Relaxed surfaces of Zn2Pt3O8 (C2/m)

Miller indices refer to the conventional cell with roughly a = 9.8 Å, b = 6.2 Å, c = 5.3 Å, beta = 112.4°. A slab's termination, or an adsorbate's site, needn't be the most stable one. Unless it was free, the lattice is the bulk crystal's, which may come from another functional.

A (100) slab (24 O, 9 Pt and 6 Zn atoms), relaxed in r2SCAN:
39
Lattice="5.302 0 0 0 6.1816 0 0 0 26.3993" pbc="T T F"
O 1.428 0 7.491
Zn 3.362 0 7.457
O 4.283 1.66 7.507
O 4.283 4.522 7.507
O 1.604 3.091 7.602
Pt 0.697 1.528 8.559
Pt 3.346 3.091 8.581
Pt 0.697 4.654 8.559
O 5.175 0 9.561
O 2.415 1.622 9.61
O 5.146 3.091 9.597
O 2.415 4.56 9.61
Zn 3.293 0 10.197
Zn 0.055 3.091 11.64
O 0.937 1.447 12.149
O 0.937 4.735 12.149
O 3.535 0 12.196
O 3.421 3.091 12.162
Pt 0 0 13.2
Pt 2.651 1.582 13.2
Pt 2.651 4.599 13.2
O 1.767 0 14.203
O 1.881 3.091 14.237
O 4.365 1.447 14.25
O 4.365 4.735 14.25
Zn 5.247 3.091 14.76
Zn 2.009 0 16.202
O 0.127 0 16.838
O 2.887 1.622 16.789
O 0.156 3.091 16.802
O 2.887 4.56 16.789
Pt 4.605 1.528 17.841
Pt 1.956 3.091 17.818
Pt 4.605 4.654 17.841
O 3.698 3.091 18.797
Zn 1.94 0 18.942
O 3.874 0 18.908
O 1.019 1.66 18.893
O 1.019 4.522 18.893
